Relaxed surfaces of LaVO4 (I41/amd)

Miller indices refer to the conventional cell with roughly a = 7.5 Å, c = 6.6 Å. A slab's termination, or an adsorbate's site, needn't be the most stable one. Unless it was free, the lattice is the bulk crystal's, which may come from another functional.

A (100) slab (10 La, 40 O and 10 V atoms), relaxed in r2SCAN with the first 16 atoms held:
60
Lattice="6.5431 0 0 0 7.468 0 0 0 33.2183" pbc="T T F"
O 3.002 1.867 14.196
O 3.541 5.601 14.196
O 0.27 1.867 15.288
O 6.274 5.601 15.288
O 4.638 0.546 16.609
La 2.454 1.867 16.609
V 5.725 1.867 16.609
O 4.638 3.188 16.609
O 1.905 4.28 16.609
V 0.818 5.601 16.609
La 4.089 5.601 16.609
O 1.905 6.922 16.609
O 0.27 1.867 17.93
O 6.274 5.601 17.93
O 3.002 1.867 19.022
O 3.541 5.601 19.022
O 0.279 1.867 7.902
O 6.264 5.601 7.902
O 4.58 0.546 9.06
V 5.701 1.867 9.124
O 4.58 3.188 9.06
O 1.963 4.28 9.06
V 0.842 5.601 9.124
O 1.963 6.922 9.06
La 2.382 1.867 9.2
La 4.161 5.601 9.2
O 0.236 1.867 10.49
O 6.307 5.601 10.49
O 2.981 1.867 11.549
O 3.562 5.601 11.549
O 5.163 0.545 12.879
La 0.802 1.867 12.871
V 4.079 1.867 12.872
O 5.163 3.189 12.879
O 1.38 4.279 12.879
V 2.464 5.601 12.872
La 5.741 5.601 12.871
O 1.38 6.923 12.879
O 5.163 0.545 20.339
La 0.802 1.867 20.348
V 4.079 1.867 20.346
O 5.163 3.189 20.339
O 1.38 4.279 20.339
V 2.464 5.601 20.346
La 5.741 5.601 20.348
O 1.38 6.923 20.339
O 2.981 1.867 21.669
O 3.562 5.601 21.669
O 0.236 1.867 22.728
O 6.307 5.601 22.728
La 2.382 1.867 24.018
La 4.161 5.601 24.018
V 5.701 1.867 24.094
V 0.842 5.601 24.094
O 4.58 0.546 24.158
O 4.58 3.188 24.158
O 1.963 4.28 24.158
O 1.963 6.922 24.158
O 0.279 1.867 25.317
O 6.264 5.601 25.317
